Relaxed surfaces of ZnBeTe2 (I-42d)

Miller indices refer to the conventional cell with roughly a = 5.9 Å, c = 11.7 Å. A slab's termination, or an adsorbate's site, needn't be the most stable one. Unless it was free, the lattice is the bulk crystal's, which may come from another functional.

A (110) slab (6 Be, 12 Te and 6 Zn atoms), relaxed in r2SCAN:
24
Lattice="7.1816 0 0 -2.3377 6.7904 0 0 0 24.904" pbc="T T F"
Te 2.524 6.03 6.951
Te -0.108 2.479 7.188
Zn 2.153 3.604 7.74
Be 6.895 0.165 7.753
Te -1.131 5.817 9.218
Zn 1.36 6.724 9.213
Be -1.1 3.346 9.258
Te 3.756 2.563 9.481
Te 0.146 2.599 11.281
Zn -2.266 6.752 11.435
Be 2.494 3.341 11.454
Te 2.445 5.808 11.472
Te 3.614 2.412 13.432
Be 1.325 6.737 13.45
Zn -1.097 3.357 13.469
Te -1.022 5.994 13.623
Te 2.587 5.959 15.423
Be -2.269 6.741 15.646
Te 0.038 2.421 15.686
Zn 2.529 3.329 15.691
Zn 3.321 0.209 17.164
Be 5.726 3.56 17.151
Te -1.277 5.874 17.716
Te 3.693 2.635 17.953

A (102) slab (10 Be, 20 Te and 10 Zn atoms), relaxed in r2SCAN:
40
Lattice="5.898 0 0 0 16.6094 0 0 0 22.7811" pbc="T T F"
Te 4.463 2.256 6.967
Te 4.58 6.231 7.085
Te 4.24 14.53 7.079
Te 4.36 10.202 7.202
Zn 5.559 0.044 7.695
Zn 5.562 12.416 7.733
Be 5.594 4.194 7.755
Be 5.595 8.26 7.796
Zn 3.107 2.074 9.227
Be 3.071 14.513 9.232
Zn 3.084 6.213 9.26
Te 1.565 8.378 9.253
Be 3.042 10.349 9.264
Te 1.734 12.434 9.282
Te 1.445 4.14 9.364
Te 1.609 16.5 9.389
Zn 0.085 12.423 11.348
Te 4.507 14.614 11.265
Be 0.117 16.58 11.35
Te 4.671 2.04 11.391
Be 0.117 4.109 11.431
Zn 0.085 8.266 11.433
Te 4.337 10.344 11.391
Te 4.507 6.075 11.516
Te 1.609 4.189 13.392
Te 1.445 16.549 13.417
Be 3.071 6.176 13.549
Te 1.734 8.255 13.499
Be 3.042 10.34 13.517
Te 1.565 12.311 13.528
Zn 3.084 14.475 13.521
Zn 3.107 2.005 13.554
Zn 5.562 8.273 15.048
Be 5.595 12.429 14.985
Be 5.594 16.495 15.026
Zn 5.559 4.035 15.087
Te 4.36 10.486 15.579
Te 4.24 6.159 15.702
Te 4.58 14.458 15.696
Te 4.463 1.823 15.815
